Relaxed surfaces of MgPdCd2 (P4/mmm)

Miller indices refer to the conventional cell with roughly a = 4.1 Å, c = 4.2 Å. A slab's termination, or an adsorbate's site, needn't be the most stable one. Unless it was free, the lattice is the bulk crystal's, which may come from another functional.

A (111) slab (8 Cd, 4 Mg and 4 Pd atoms), relaxed in RPBE:
16
Lattice="5.9447 0 0 2.9724 5.3264 0 0 0 21.7795" pbc="T T F"
Cd 1.476 0.865 6.851
Cd 4.469 0.865 6.851
Mg 5.945 3.43 7.263
Pd 2.972 3.522 7.38
Mg 2.972 1.983 9.585
Cd 4.44 4.687 9.607
Cd 7.45 4.687 9.607
Pd 5.945 2.002 9.879
Pd 2.972 0.357 11.901
Mg 5.945 0.376 12.194
Cd 4.44 2.999 12.173
Cd 7.45 2.999 12.173
Pd 2.972 4.164 14.399
Mg 5.945 4.256 14.516
Cd 1.496 1.495 14.929
Cd 4.449 1.495 14.929

A (111) slab with H added as an adsorbate (16 Cd, 1 H, 8 Mg and 8 Pd atoms), relaxed in RPBE with the first 16 atoms held:
33
Lattice="2.9724 5.3264 0 -8.9171 5.3264 0 0 0 21.7795" pbc="T T F"
Cd -7.441 6.191 5.601
Cd -4.449 6.191 5.601
Cd -1.496 6.191 5.601
Cd 1.496 6.191 5.601
Mg 0 3.43 6.013
Mg -2.972 8.757 6.013
Pd -2.972 3.522 6.13
Pd -5.945 8.848 6.13
Mg -2.972 1.983 8.335
Mg -5.945 7.31 8.335
Cd -7.45 4.687 8.357
Cd -4.44 4.687 8.357
Cd -1.505 4.687 8.357
Cd 1.505 4.687 8.357
Pd 0 2.002 8.629
Pd -2.972 7.328 8.629
Pd 0.012 5.723 10.644
Pd -5.925 5.682 10.674
Mg -0.007 0.382 10.943
Cd -4.46 2.983 10.92
Cd -1.525 3.03 10.934
Cd 1.483 3.01 10.934
Cd -4.485 8.342 10.909
Mg -2.99 5.694 10.997
Pd -5.979 9.498 13.163
Pd -3.095 4.084 13.258
Mg -0.072 4.197 13.306
Mg -6.013 4.261 13.292
Cd -1.575 1.427 13.588
Cd -4.576 6.888 13.613
Cd -7.503 6.799 13.697
Cd -1.578 6.663 13.81
H -4.374 3.501 14.278

A (111) slab with H added as an adsorbate (16 Cd, 1 H, 8 Mg and 8 Pd atoms), relaxed in RPBE with the first 16 atoms held:
33
Lattice="2.9724 5.3264 0 -8.9171 5.3264 0 0 0 21.7795" pbc="T T F"
Cd -7.441 6.191 5.601
Cd -4.449 6.191 5.601
Cd -1.496 6.191 5.601
Cd 1.496 6.191 5.601
Mg 0 3.43 6.013
Mg -2.972 8.757 6.013
Pd -2.972 3.522 6.13
Pd -5.945 8.848 6.13
Mg -2.972 1.983 8.335
Mg -5.945 7.31 8.335
Cd -7.45 4.687 8.357
Cd -4.44 4.687 8.357
Cd -1.505 4.687 8.357
Cd 1.505 4.687 8.357
Pd 0 2.002 8.629
Pd -2.972 7.328 8.629
Pd -5.965 5.702 10.63
Pd -0.02 5.706 10.697
Cd -4.431 3.023 10.924
Cd -1.485 3.004 10.898
Cd 1.51 3.013 10.932
Mg 0.009 0.382 10.958
Mg -2.989 5.699 10.989
Cd -4.471 8.33 10.951
Pd -2.863 4.07 13.242
Pd -5.922 9.523 13.189
Mg 0.056 4.223 13.312
Mg -5.865 4.268 13.274
Cd -7.355 6.81 13.64
Cd -1.454 6.812 13.608
Cd -4.428 6.851 13.748
Cd -1.438 1.382 13.751
H -1.616 3.522 14.312

A (111) slab with H added as an adsorbate (16 Cd, 1 H, 8 Mg and 8 Pd atoms), relaxed in RPBE with the first 16 atoms held:
33
Lattice="2.9724 5.3264 0 -8.9171 5.3264 0 0 0 21.7795" pbc="T T F"
Cd -7.441 6.191 5.601
Cd -4.449 6.191 5.601
Cd -1.496 6.191 5.601
Cd 1.496 6.191 5.601
Mg 0 3.43 6.013
Mg -2.972 8.757 6.013
Pd -2.972 3.522 6.13
Pd -5.945 8.848 6.13
Mg -2.972 1.983 8.335
Mg -5.945 7.31 8.335
Cd -7.45 4.687 8.357
Cd -4.44 4.687 8.357
Cd -1.505 4.687 8.357
Cd 1.505 4.687 8.357
Pd 0 2.002 8.629
Pd -2.972 7.328 8.629
Pd -5.916 5.691 10.668
Pd 0.008 5.685 10.666
Cd -4.453 2.999 10.938
Cd -1.511 3.011 10.909
Mg -2.96 5.703 10.939
Cd -4.479 8.352 10.88
Mg -0.003 0.368 10.991
Cd 1.501 2.99 10.967
Pd -3.085 4.193 13.166
Pd -5.952 9.436 13.249
Mg -6.06 4.24 13.279
Mg -0.092 4.281 13.297
Cd -4.572 6.752 13.527
Cd -1.639 1.568 13.629
Cd -1.597 6.835 13.749
Cd -7.533 6.962 13.852
H -7.763 4.778 14.325

A (111) slab (16 Cd, 8 Mg and 8 Pd atoms), relaxed in RPBE with the first 16 atoms held:
32
Lattice="2.9724 5.3264 0 -8.9171 5.3264 0 0 0 21.7795" pbc="T T F"
Cd -7.441 6.191 5.601
Cd -4.449 6.191 5.601
Cd -1.496 6.191 5.601
Cd 1.496 6.191 5.601
Mg 0 3.43 6.013
Mg -2.972 8.757 6.013
Pd -2.972 3.522 6.13
Pd -5.945 8.848 6.13
Mg -2.972 1.983 8.335
Mg -5.945 7.31 8.335
Cd -7.45 4.687 8.357
Cd -4.44 4.687 8.357
Cd -1.505 4.687 8.357
Cd 1.505 4.687 8.357
Pd 0 2.002 8.629
Pd -2.972 7.328 8.629
Pd -5.941 5.693 10.652
Pd 0.012 5.69 10.658
Cd -4.448 3.002 10.938
Cd -1.508 3.012 10.93
Cd 1.498 3.001 10.94
Cd -4.482 8.338 10.931
Mg -0.002 0.379 10.962
Mg -2.978 5.704 10.966
Pd -2.997 4.169 13.172
Pd -5.961 9.505 13.179
Mg -5.966 4.262 13.299
Mg -0.035 4.253 13.305
Cd -1.536 1.496 13.678
Cd -7.461 6.821 13.722
Cd -4.506 6.84 13.688
Cd -1.512 6.823 13.723

A (111) slab with CO added as an adsorbate (1 C, 16 Cd, 8 Mg, 1 O and 8 Pd atoms), relaxed in RPBE with the first 16 atoms held:
34
Lattice="2.9724 5.3264 0 -8.9171 5.3264 0 0 0 21.7795" pbc="T T F"
Cd -7.441 6.191 5.601
Cd -4.449 6.191 5.601
Cd -1.496 6.191 5.601
Cd 1.496 6.191 5.601
Mg 0 3.43 6.013
Mg -2.972 8.757 6.013
Pd -2.972 3.522 6.13
Pd -5.945 8.848 6.13
Mg -2.972 1.983 8.335
Mg -5.945 7.31 8.335
Cd -7.45 4.687 8.357
Cd -4.44 4.687 8.357
Cd -1.505 4.687 8.357
Cd 1.505 4.687 8.357
Pd 0 2.002 8.629
Pd -2.972 7.328 8.629
Pd -0.008 5.702 10.643
Pd -5.953 5.703 10.654
Cd -4.444 3.002 10.924
Cd -1.504 3.005 10.903
Cd 1.508 3.014 10.911
Mg -2.968 5.704 10.942
Mg -0.04 0.354 10.971
Cd -4.483 8.348 10.963
Pd -2.953 4.166 13.165
Mg 0.021 4.279 13.238
Mg -5.887 4.152 13.32
Pd -5.918 9.357 13.409
Cd -7.41 6.718 13.48
Cd -4.416 6.681 13.636
Cd -1.52 1.622 13.676
Cd -1.455 6.794 13.705
C -6.022 9.403 15.348
O -6.058 9.433 16.506
